Relaxed structures: amorphous SiO2/HfO2 with an oxide layer of 75% Ga and 25% Zr

Each slab has the added oxide between SiO2 below and HfO2 above. Learned potentials melted, quenched and relaxed it. DFT then relaxed only its middle, for up to 12 steps.

A slab (Ga6Hf24O109Si24Zr2), relaxed in r2SCAN:
165
Lattice="10.5 0 0 0 10.5 0 0 0 29" pbc="T T F"
O 3.003 5.303 5.376
O 2.218 7.992 5.41
O 0.328 6.162 5.609
O 0.389 10.054 5.646
O 3.007 0.001 5.939
O 3.948 2.685 5.93
Si 1.937 6.441 5.914
O 8.006 0.011 6.067
O 9.13 8.247 6.135
Si 4.059 4.326 6.222
O 5.602 4.932 6.156
Si 1.809 9.397 6.172
O 8.254 5.712 6.374
Si 9.46 9.825 6.43
Si 9.542 6.713 6.487
Si 3.913 1.186 6.649
O 5.473 0.71 6.805
Si 6.841 5.403 7.154
Si 6.946 0.243 7.311
O 2.064 6.485 7.54
O 3.537 4.511 7.703
O 1.465 8.93 7.734
O 9.767 10.467 7.92
O 6.519 6.773 7.977
O 10.076 6.903 8.014
O 3.166 1.264 8.094
O 7.048 4.171 8.209
O 6.835 9.361 8.181
O 7.665 1.368 8.262
Si 1.074 7.456 8.375
Si 9.141 1.09 8.936
Si 6.793 7.977 9.036
O 10.055 2.446 9.172
Si 2.843 4.562 9.182
O 5.49 2.346 9.368
Si 3.94 1.816 9.479
O 1.226 4.397 9.462
Si 6.397 3.688 9.607
O 3.391 5.902 9.881
O 1.281 7.51 9.939
O 3.318 3.219 9.959
O 5.454 7.714 9.951
O 8.038 8.004 10.058
Si 0.426 3.217 10.272
O 5.714 4.993 10.318
O 8.928 0.41 10.352
O 3.805 0.586 10.528
O 7.606 3.352 10.64
Si 4.799 6.343 10.565
O 8.853 5.778 10.961
O 1.348 2.164 11.096
Si 8.711 7.348 11.364
O 10.016 3.692 11.546
Si 1.206 7.983 11.464
Si 8.52 4.299 11.576
O 10.062 8.443 11.57
O 2.361 9.121 11.695
Ga 9.342 10.307 11.943
Si 3.395 10.377 11.922
O 4.537 6.696 12.085
O 1.286 6.782 12.474
Si 1.255 1.724 12.659
O 8.064 7.324 12.799
O 0.047 0.727 12.916
O 2.601 0.882 12.9
O 4.721 10.333 12.889
O 7.802 4.331 13.054
O 7.985 10.329 13.083
O 1.338 2.899 13.803
Ga 4.449 6.388 13.815
Ga 1.057 5.742 13.901
O 4.345 2.513 14.015
O 2.847 5.264 14.048
Ga 8.146 5.96 14.019
Si 4.786 0.899 14.146
O 6.091 5.62 14.231
Si 7.88 0.684 14.41
O 6.369 1.395 14.351
O 10.004 4.979 14.408
O 8.714 2.066 14.6
Hf 6.264 3.655 14.621
Ga 3.013 3.598 14.84
O 4.077 7.586 15.096
Zr 10.352 2.908 15.403
O 0.842 7.179 15.364
O 4.327 0.213 15.52
O 8.521 7.016 15.486
O 7.995 10.275 15.723
O 4.604 4.146 15.872
O 0.686 1.238 16.014
Ga 2.567 7.615 15.963
O 7.479 4.089 16.055
O 1.675 3.958 16.162
Si 9.904 7.319 16.187
O 9.993 8.697 17.079
O 2.579 9.015 17.17
O 9.844 3.658 17.405
O 9.922 6.242 17.5
O 2.671 6.396 17.457
O 6.098 9.025 17.48
Hf 4.466 10.301 17.455
Zr 0.951 10.461 17.531
O 6.178 1.072 17.576
Hf 4.528 5.2 17.577
O 6.277 6.335 17.553
Hf 7.78 10.238 17.648
O 2.775 1.003 17.687
O 9.559 0.746 17.864
Hf 1.128 4.808 17.93
Hf 7.82 4.901 17.851
O 3.117 4.019 18.436
O 5.9 3.993 18.366
Hf 6.169 7.701 19.032
Hf 9.708 2.303 19.114
Hf 9.794 7.648 19.131
Hf 2.689 7.747 19.125
O 8.069 8.733 19.06
Hf 6.318 2.25 19.2
Hf 2.639 2.256 19.213
O 0.947 8.823 19.223
O 4.322 8.922 19.165
O 8.069 3.469 19.256
O 0.897 3.456 19.376
O 0.977 0.989 19.527
O 8.049 6.244 19.524
O 4.448 6.367 19.509
O 7.877 0.973 19.618
O 4.486 1.325 19.602
O 1.006 6.245 19.566
O 2.717 7.445 21.238
O 6.22 7.448 21.236
O 9.723 7.445 21.235
O 2.717 2.197 21.254
O 6.214 2.198 21.25
O 9.715 2.199 21.251
O 2.72 4.915 21.437
O 6.218 4.919 21.429
O 9.719 4.918 21.435
O 2.718 10.17 21.442
O 6.217 10.172 21.445
O 9.72 10.172 21.439
Hf 0.968 0.786 21.733
Hf 4.467 0.787 21.737
Hf 7.969 0.787 21.734
Hf 0.97 6.033 21.717
Hf 4.469 6.034 21.716
Hf 7.969 6.036 21.715
Hf 2.719 3.45 22.835
Hf 6.218 3.454 22.831
Hf 9.717 3.451 22.833
Hf 2.718 8.694 22.825
Hf 6.219 8.696 22.827
Hf 9.72 8.694 22.823
O 0.964 2.152 23.208
O 4.47 2.155 23.211
O 7.966 2.157 23.206
O 7.965 4.601 23.249
O 0.968 7.397 23.193
O 4.472 7.402 23.188
O 7.971 7.403 23.188
O 0.969 4.595 23.251
O 4.47 4.6 23.251
O 0.968 9.839 23.255
O 4.465 9.843 23.26
O 7.971 9.843 23.255

A slab (Ga6Hf24O109Si24Zr2), relaxed in r2SCAN:
165
Lattice="10.5 0 0 0 10.5 0 0 0 28" pbc="T T F"
O 2.867 2.865 5.049
O 5.545 3.432 5.016
O 0.218 3.483 5.011
O 0.972 0.906 5.147
O 7.656 1.917 5.084
O 0.403 8.743 5.204
O 8.999 10.304 5.204
O 10.279 6.094 5.321
O 8.203 4.44 5.42
Si 1.363 2.436 5.538
Si 7.058 3.302 5.632
O 2.228 7.192 5.734
Si 0.024 10.211 5.726
Si 9.795 4.607 5.771
Si 7.805 0.562 5.949
Si 4.264 2.882 5.895
Si 0.621 7.326 5.944
O 6.435 10.212 5.945
O 4.045 9.175 6.194
O 4.459 1.349 6.424
Si 3.308 7.849 6.743
Si 5.028 10.358 6.727
O 4.31 6.599 7.032
O 1.403 2.57 7.159
O 6.815 3.069 7.203
O 4.238 3.925 7.152
O 10.083 4.404 7.383
O 0.079 10.281 7.363
O 8.265 0.832 7.494
O 0.199 7.421 7.529
O 2.075 5.135 7.564
Si 3.682 5.298 7.786
Si 1.043 3.939 7.959
O 2.537 8.238 8.131
O 5.268 10.115 8.306
Si 9.358 0.05 8.415
Si 7.067 3.091 8.809
Si 1.134 7.772 8.837
O 8.505 9.211 8.832
O 8.596 3.17 9.29
O 4.24 5.604 9.308
O 10.061 1.061 9.418
O 6.384 1.763 9.443
O 6.499 4.476 9.414
O 0.71 3.498 9.479
O 6.608 7.168 9.552
Si 5.695 0.319 9.707
O 1.501 6.463 9.76
Si 9.935 2.581 9.932
Si 5.757 5.798 9.938
O 0.432 8.793 9.908
Si 7.545 8.469 9.953
O 6.591 9.688 10.459
O 4.429 0.618 10.651
O 8.644 7.978 11.054
Si 1.621 5.778 11.201
O 2.368 4.342 11.33
Si 9.994 8.9 11.291
O 9.874 2.469 11.536
O 5.652 5.749 11.58
O 9.385 10.376 11.55
O 0.19 5.688 11.883
Si 3.877 0.704 12.156
O 2.885 1.977 12.198
O 2.633 6.695 12.239
Si 9.185 1.242 12.385
O 7.582 1.549 12.449
O 0.335 8.58 12.586
Si 2.463 3.427 12.69
O 3.27 9.854 12.727
Ga 4.257 5.898 12.764
O 5.069 0.972 13.307
O 3.602 4.271 13.524
Ga -0.001 4.899 13.527
Ga 1.483 7.622 13.496
Si 6.499 1.744 13.636
O 1.144 3.426 13.646
O 6.045 3.305 13.733
O 8.886 4.189 13.749
O 9.855 1.151 13.836
Zr 7.224 5.141 13.78
O 5.832 8.982 14.23
O 5.282 6.041 14.286
O 0.438 6.429 14.507
O 7.998 6.767 14.606
Hf 4.097 9.708 14.621
O 2.69 8.165 14.718
O 2.393 1.01 14.913
O 7.127 1.127 14.98
Zr 0.582 1.663 15.29
Hf 4.724 4.217 15.362
O 6.859 4.511 15.73
Ga 9.624 7.299 15.663
Hf 6.645 7.961 15.734
O 8.484 8.838 15.877
O 2.797 3.56 16.079
O 4.234 0.156 16.432
O 4.568 8.285 16.397
O 10.134 0.248 16.493
Hf 8.076 0.326 16.486
Ga 3.264 1.702 16.499
O 9.973 2.972 16.569
O 0.582 8.176 16.566
O 5.009 2.649 16.66
Hf 2.621 7.721 16.731
O 4.307 5.588 16.815
O 9.472 5.793 16.845
Hf 8.283 4.114 17.098
O 6.635 9.701 17.334
O 6.857 6.836 17.393
O 1.715 1.516 17.531
O 7.598 2.021 17.629
Ga 2.893 4.472 17.72
O 1.959 6.146 17.676
O 2.404 9.217 18.034
Hf 4.804 9.555 18.125
Hf 0.401 9.493 18.211
Hf 0.255 2.444 18.46
Hf 5.814 2.532 18.496
O 6.825 4.325 18.497
Hf 0.167 5.868 18.501
Hf 5.539 5.969 18.453
O 1.423 4.064 18.718
O 4.597 0.882 18.943
O 4.316 4.126 18.942
O 9.462 4.189 18.92
O 4.451 7.66 18.947
O 9.991 7.778 18.932
O 9.835 0.639 18.974
O 0.38 2.467 20.602
O 5.629 2.466 20.6
O 0.381 5.968 20.603
O 5.631 5.968 20.603
O 0.381 9.467 20.602
O 5.631 9.467 20.603
O 3.102 2.465 20.797
O 8.352 2.465 20.796
O 3.102 5.963 20.797
O 8.353 5.964 20.798
O 3.103 9.463 20.798
O 8.352 9.464 20.798
Hf 4.215 0.714 21.085
Hf 9.466 0.714 21.085
Hf 4.216 4.214 21.085
Hf 9.467 4.213 21.086
Hf 4.217 7.714 21.087
Hf 9.466 7.715 21.086
Hf 1.63 2.463 22.186
Hf 6.879 2.463 22.186
Hf 1.63 5.962 22.188
Hf 6.881 5.962 22.187
Hf 1.631 9.461 22.187
Hf 6.88 9.462 22.186
O 0.334 0.716 22.559
O 2.776 0.712 22.608
O 5.584 0.718 22.559
O 8.026 0.712 22.608
O 0.334 4.216 22.56
O 2.776 4.213 22.611
O 5.585 4.216 22.558
O 8.026 4.212 22.61
O 0.334 7.718 22.562
O 2.775 7.71 22.61
O 5.584 7.717 22.561
O 8.025 7.712 22.61

A slab (Ga6Hf24O109Si24Zr2), relaxed in r2SCAN:
165
Lattice="10.5 0 0 0 10.5 0 0 0 29" pbc="T T F"
O 1.528 5.65 5.362
O 10.086 7.745 5.461
O 7.409 8.107 5.55
O 4.692 8.739 5.503
O 2.846 0.21 5.611
O 0.362 1.265 5.637
O 2.357 2.89 5.563
O 3.949 4.829 5.987
Si 0.961 7.053 6.043
O 2.122 8.178 5.982
O 8.904 10.155 6.031
Si 1.901 1.433 6.125
Si 2.369 4.428 6.117
Si 8.849 8.543 6.183
Si 3.306 9.261 6.209
O 8.444 2.309 6.263
O 6.804 4.389 6.276
Si 5.981 8.136 6.313
Si 9.491 1.085 6.483
Si 5.364 5.053 6.757
O 5.612 6.641 6.796
Si 8.04 3.655 7.086
O 9.398 4.539 7.338
O 1.598 4.3 7.572
O 0.579 6.617 7.561
O 6.166 9.104 7.621
O 1.927 1.31 7.758
O 8.875 8.168 7.757
O 3.611 9.394 7.809
O 9.86 1.13 8.07
Si 0.256 5.11 8.076
O 5.057 4.369 8.188
O 7.438 3.297 8.563
Si 4.966 9.235 8.7
Si 0.757 1.27 8.875
Si 6.106 3.851 9.327
Si 8.698 8.351 9.331
O 5.144 0.144 9.45
O 1.002 10.289 9.493
O 0.036 5.05 9.649
O 7.647 7.222 9.779
O 4.771 8.078 9.847
O 8.114 9.804 9.769
O 0.827 2.295 10.1
O 5.293 2.707 10.084
O 10.126 8.122 10.062
O 6.609 4.942 10.406
O 2.237 8.132 10.402
Si 0.912 9.023 10.443
Si 5.263 1.204 10.643
Si 7.428 6.199 11.004
Si 3.681 7.715 11.018
Si 8.05 0.13 11.149
Si 10.216 5.005 11.227
O 9.325 1.081 11.309
O 3.57 6.095 11.284
O 6.702 0.962 11.351
Si 0.03 2.115 11.532
O 8.912 5.865 11.587
O 4.043 1.097 11.68
O 9.843 3.541 11.766
O 0.715 9.617 11.933
O 1.041 5.496 12.013
O 6.631 6.845 12.231
Si 2.637 5.356 12.385
O 8.111 9.56 12.378
O 3.919 8.402 12.47
O 1.02 1.719 12.738
O 3.098 3.859 12.712
Zr 3.002 1.903 13.126
Si 0.627 9.359 13.493
O 0.1 7.849 13.708
O 2.576 6.225 13.783
Si 8.252 9.805 13.949
Ga 6.944 6.876 13.964
O 9.879 10.259 14.221
O 1.987 9.716 14.266
Zr 3.553 8.057 14.426
O 7.383 0.45 14.623
O 3.913 1.278 14.706
O 10.145 4.718 14.665
O 5.207 6.915 14.721
O 7.953 8.372 14.669
Hf 0.688 6.353 14.769
O 7.394 5.613 15.253
O 9.043 2.399 15.883
O 2.092 7.277 15.924
Hf 0.018 0.959 16.031
O 1.694 2.016 16.01
O 4.159 9.194 16.008
Ga 3.156 0.402 16.108
Hf 7.194 1.583 16.267
Hf 9.117 4.592 16.309
Ga 5.908 6.173 16.308
O 9.758 6.722 16.326
O 5.887 3.001 16.351
Hf 8.537 8.221 16.82
O 6.498 7.853 16.921
O 9.513 9.947 16.986
O 1.575 10.07 17.005
O 0.233 4.403 17.434
Ga 1.951 8.298 17.397
O 4.715 5.43 17.518
O 6.845 0.028 17.561
O 4.11 0.485 17.726
Ga 1.34 2.996 17.662
O 7.469 5.209 17.8
Hf 5.23 9.159 17.957
O 0.167 1.54 18.051
O 7.681 2.483 18.171
Hf 5.991 3.795 18.182
O 3.471 8.051 18.374
O 2.795 2.917 18.712
O 8.434 7.984 18.744
O 0.638 8.098 18.725
Hf 0.296 10.266 18.958
Hf 4.039 6.36 19.32
Hf 7.215 0.983 19.405
Hf 3.72 1.375 19.438
Hf 7.426 6.496 19.439
O 5.665 7.647 19.382
O 5.532 2.367 19.501
Ga 0.397 6.432 19.595
O 2.111 5.703 19.739
O 5.539 10.334 19.831
O 9.013 0.043 19.858
O 2.087 0.083 19.851
O 5.673 5.125 19.887
O 9.257 5.589 19.883
O 0.364 1.242 21.527
O 3.865 1.241 21.529
O 7.367 1.244 21.528
O 0.367 6.491 21.526
O 3.866 6.491 21.524
O 7.365 6.493 21.526
O 0.37 3.965 21.722
O 3.868 3.964 21.723
O 7.368 3.966 21.722
O 0.372 9.216 21.724
O 3.868 9.215 21.724
O 7.368 9.217 21.723
Hf 2.119 5.079 22.01
Hf 5.618 5.08 22.01
Hf 9.119 5.08 22.009
Hf 2.121 10.33 22.014
Hf 5.618 10.33 22.013
Hf 9.12 10.33 22.011
Hf 0.368 2.493 23.111
Hf 3.868 2.494 23.113
Hf 7.369 2.494 23.111
Hf 0.369 7.743 23.11
Hf 3.868 7.742 23.111
Hf 7.367 7.744 23.11
O 2.116 1.202 23.483
O 5.618 1.201 23.483
O 9.118 1.198 23.483
O 2.119 3.643 23.54
O 5.619 3.642 23.537
O 9.118 3.639 23.534
O 9.117 6.448 23.481
O 2.12 6.451 23.48
O 5.616 6.45 23.481
O 2.119 8.892 23.542
O 5.618 8.891 23.539
O 9.119 8.888 23.534

A slab (Ga6Hf24O109Si24Zr2), relaxed in r2SCAN:
165
Lattice="10.5 0 0 0 10.5 0 0 0 29" pbc="T T F"
O 2.196 9.582 5.334
O 3.457 1.497 5.473
O 4.907 9.695 5.492
O 2.229 6.995 5.619
O 3.56 4.339 5.716
O 10.252 8.343 5.849
Si 3.481 10.419 5.904
Si 1.383 8.343 6.053
O 7.583 8.795 6.104
Si 3.714 2.834 6.403
Si 2.72 5.62 6.383
O 10.402 2.577 6.614
Si 6.082 9.27 6.569
O 9.355 0.16 6.689
O 1.267 4.969 6.703
Si 9.071 9.065 6.76
O 5.261 2.635 6.923
O 6.335 0.138 7.384
Si 0.986 3.529 7.377
O 5.471 8.047 7.433
Si 9.438 1.567 7.47
O 2.467 2.821 7.5
O 3.37 10.364 7.544
O 7.912 2.169 7.622
O 3.667 6.087 7.629
Si 6.341 1.71 7.739
O 1.453 8.596 7.659
O 9.073 8.654 8.348
Si 4.519 7.212 8.441
Si 2.511 9.425 8.562
O 0.241 3.894 8.751
O 10.253 1.353 8.864
O 9.43 6.233 9.089
O 1.158 6.603 9.069
Si 10.239 7.637 9.106
O 3.45 8.221 9.152
O 5.846 1.697 9.3
Si 0.219 5.332 9.545
O 5.363 6.548 9.608
O 1.829 10.26 9.707
Si 10.356 1.706 10.464
O 0.129 8.414 10.492
Si 5.254 1.548 10.793
O 1.306 2.337 10.87
O 3.982 2.546 10.927
O 9.002 2.485 10.891
Si 0.971 9.689 10.968
O 0.293 5.066 11.115
O 4.682 0.062 11.232
Si 5.358 6.807 11.193
O 10.394 0.318 11.346
O 4.371 7.991 11.634
O 6.912 6.926 11.738
O 6.479 1.948 11.8
Si 2.612 2.668 11.795
O 5.119 5.381 11.977
Si 7.896 2.717 12.074
O 2.188 9.588 12.1
O 7.617 4.309 12.18
Si 3.932 9.443 12.167
O 2.442 4.186 12.325
Si 0.982 4.898 12.585
Si 6.655 5.524 12.577
O 2.844 1.663 13.094
O 0.119 3.726 13.32
O 1.054 6.287 13.344
O 8.513 2.2 13.468
O 4.093 9.573 13.735
Ga 1.814 0.071 13.956
O 6.581 5.894 14.133
Si 9.934 2.548 14.206
O 0.281 1.152 14.264
O 0.638 9.117 14.414
Zr 4.203 2.122 14.802
Ga 0.976 7.262 14.9
O 5.448 3.711 14.971
O 8.437 9.059 15.252
Si 5.787 5.23 15.427
O 2.802 0.348 15.511
O 5.575 0.733 15.492
Ga 10.008 10.142 15.503
O 9.783 3.208 15.67
O 9.523 6.634 15.666
O 2.554 7.958 15.773
O 2.863 2.777 15.932
Ga 7.821 7.419 15.917
Zr 4.17 9.227 15.886
Ga 7.148 10.276 15.863
O 8.689 0.905 16.022
O 6.051 8.398 15.97
Ga 10.136 4.921 16.147
O 1.306 5.756 16.166
O 4.575 5.994 16.156
O 6.955 5.713 16.512
O 0.51 0.241 17.091
Hf 2.334 1.386 17.358
O 4.17 0.106 17.614
Hf 2.305 6.865 17.608
O 6.989 10.314 17.716
Hf 9.412 1.673 17.765
O 9.325 4.698 17.817
O 4.025 8.155 17.774
Hf 5.605 6.738 17.891
O 7.786 7.635 17.941
O 0.542 8.103 17.869
O 7.517 2.53 17.967
O 0.742 2.62 17.972
O 4.11 2.578 18.108
Hf 5.792 1.424 18.335
O 3.729 5.766 18.581
Hf 9.616 6.688 18.551
O 1.022 5.812 18.831
O 9.286 0.103 19.092
O 6.106 5.218 19.089
O 2.228 0.235 19.211
Hf 7.513 9.288 19.348
Hf 0.592 9.531 19.29
Hf 4.191 4.052 19.449
Hf 7.735 4.074 19.401
Hf 3.971 9.456 19.396
Hf 0.483 4.028 19.465
O 5.786 8.059 19.699
O 5.736 0.125 19.822
O 9.348 2.768 19.848
O 2.326 8.214 19.829
O 5.904 2.854 19.928
O 2.34 3.312 19.945
O 9.347 8.2 19.915
O 9.175 5.455 20.052
O 0.571 4.055 21.541
O 4.071 4.053 21.543
O 7.573 4.055 21.542
O 0.571 9.303 21.523
O 4.068 9.302 21.523
O 7.57 9.303 21.525
O 0.573 1.532 21.732
O 4.076 1.529 21.732
O 7.575 1.531 21.733
O 0.572 6.776 21.724
O 4.073 6.777 21.726
O 7.572 6.776 21.725
Hf 2.325 2.646 22.028
Hf 5.824 2.645 22.029
Hf 9.323 2.647 22.028
Hf 2.322 7.894 22.008
Hf 5.823 7.893 22.008
Hf 9.323 7.892 22.008
Hf 0.573 0.057 23.111
Hf 4.074 0.055 23.111
Hf 7.574 0.057 23.112
Hf 0.572 5.313 23.121
Hf 4.072 5.314 23.122
Hf 7.572 5.313 23.122
O 2.324 1.207 23.547
O 9.324 1.206 23.55
O 2.32 4.021 23.497
O 5.822 4.022 23.496
O 9.321 4.021 23.497
O 2.321 6.463 23.541
O 5.822 6.463 23.543
O 9.322 6.462 23.543
O 2.324 9.268 23.476
O 5.821 9.268 23.475
O 9.325 9.266 23.476
O 5.825 1.206 23.55

A slab (Ga6Hf24O109Si24Zr2), relaxed in r2SCAN:
165
Lattice="10.5 0 0 0 10.5 0 0 0 29" pbc="T T F"
O 2.8 1.732 5.346
O 3.78 4.45 5.439
O 2.109 9.531 5.579
O 5.702 6.305 5.694
O 2.849 6.98 5.771
Si 3.501 2.99 6.128
Si 4.111 5.93 6.09
O 8.087 7.658 6.165
Si 2.239 0.499 6.277
Si 1.842 8.138 6.42
O 0.204 7.961 6.477
O 4.866 2.257 6.619
O 8.111 5.045 6.567
Si 7.133 6.383 6.566
O 0.777 1.049 6.704
O 9.102 10.183 6.682
Si 9.228 8.556 6.934
O 8.94 2.442 6.992
Si 9.775 1.052 7.291
O 2.535 3.349 7.393
O 3.264 0.193 7.558
Si 8.142 3.76 7.592
O 4.159 5.885 7.714
O 6.579 3.515 7.87
O 2.259 8.384 7.989
Si 5.511 2.351 8.093
O 6.653 6.576 8.109
O 4.837 8.443 8.123
O 8.918 8.432 8.525
Si 3.508 9.333 8.452
Si 5.133 6.892 8.557
O 6.283 1.079 8.739
O 9.939 0.973 8.911
Si 2.794 3.078 8.962
O 8.663 4.085 9.103
O 4.367 2.756 9.162
O 1.891 1.8 9.442
O 2.456 4.244 10.035
O 3.538 9.799 10.016
Si 0.43 1.531 10.059
Si 8.482 8.534 10.076
Si 6.962 0.812 10.165
O 4.979 6.706 10.151
O 7.891 10.028 10.258
Si 8.788 3.396 10.548
O 7.78 2.108 10.595
O 10.322 2.904 10.644
O 7.285 7.578 10.605
O 9.73 8.205 11.039
O 5.652 0.66 11.073
O 0.366 0.456 11.249
Si 4.45 10.15 11.301
Si 5.896 7.307 11.366
Si 2.75 4.243 11.654
O 5.135 8.731 11.822
O 8.363 4.106 11.928
O 3.507 2.882 12.134
O 3.627 5.524 12.073
O 1.385 4.399 12.522
Si 10.254 0.423 12.748
Si 9.857 7.961 12.655
O 3.857 0.124 12.751
O 5.959 6.63 12.828
O 8.738 0.929 13.029
O 0.385 6.768 12.954
Ga 7.939 2.738 13.055
O 10.447 9.388 13.242
O 8.413 7.686 13.292
O 6.346 1.862 13.459
O 0.691 1.43 13.618
Si 0.902 5.412 13.696
Hf 4.409 2.261 13.786
Ga 4.674 9.29 13.775
Zr 4.293 5.895 13.889
O 3.481 8.051 14.202
O 4.572 4.065 14.485
O 10.382 4.669 14.63
O 2.226 5.9 14.62
O 6.253 9.459 14.581
O 8.246 2.843 14.85
Si 1.398 1.38 15.041
O 2.975 1.49 14.986
Hf 7.381 7.652 14.954
Zr 7.393 0.784 15.134
Ga 2.21 7.63 15.442
O 5.441 6.688 15.53
O 8.683 9.3 15.5
O 0.46 7.948 15.589
Ga 9.726 3.425 15.746
O 0.931 10.464 15.799
O 5.608 1.347 15.947
O 8.467 6.334 15.86
Si 10.228 9.293 16.009
O 0.776 2.369 16.179
O 8.712 1.166 16.556
O 2.863 7.738 17.2
O 9.55 4.197 17.434
Hf 5.091 6.385 17.467
O 6.85 7.5 17.502
O 6.561 4.964 17.678
O 10.248 9.566 17.661
O 6.709 10.096 17.696
O 3.161 0.152 17.794
Hf 5.163 0.934 17.831
O 3.194 5.299 17.774
Hf 8.452 6.055 17.772
Hf 1.133 0.85 17.956
O 10.403 6.734 18.086
Ga 1.735 6.43 18.24
Ga 8.333 0.77 18.281
O 4.638 2.721 18.601
O 6.947 1.913 18.73
O 9.922 1.684 18.846
O 1.713 2.592 18.783
O 4.828 7.742 18.995
Hf 3.208 9.034 19.125
Hf 10.285 3.592 19.193
Hf 6.509 3.741 19.244
Hf 3.187 3.903 19.222
Hf 6.714 8.733 19.156
O 8.402 7.479 19.418
Hf 10.193 8.43 19.352
O 1.673 7.731 19.57
O 8.424 4.624 19.657
O 1.35 4.96 19.662
O 8.458 10.025 19.689
O 1.372 10.226 19.654
O 4.948 10.197 19.68
O 4.926 4.975 19.772
O 3.176 3.729 21.35
O 6.676 3.728 21.352
O 10.175 3.73 21.354
O 3.176 8.978 21.351
O 6.675 8.979 21.352
O 10.175 8.98 21.35
O 3.176 1.005 21.547
O 6.676 1.006 21.548
O 10.176 1.007 21.548
O 3.176 6.256 21.549
O 6.677 6.255 21.548
O 10.177 6.258 21.544
Hf 1.425 5.144 21.836
Hf 4.926 5.144 21.836
Hf 8.427 5.143 21.835
Hf 1.425 10.394 21.833
Hf 4.926 10.393 21.835
Hf 8.425 10.394 21.835
Hf 3.176 2.479 22.934
Hf 6.676 2.481 22.936
Hf 10.176 2.479 22.936
Hf 3.176 7.729 22.935
Hf 6.678 7.728 22.935
Hf 10.176 7.728 22.934
O 1.429 3.774 23.308
O 4.922 3.774 23.309
O 8.423 3.775 23.31
O 1.424 9.024 23.306
O 4.926 9.023 23.308
O 8.425 9.024 23.308
O 1.425 1.333 23.358
O 4.926 1.333 23.36
O 8.427 1.335 23.36
O 1.425 6.583 23.36
O 4.927 6.583 23.36
O 8.429 6.583 23.36
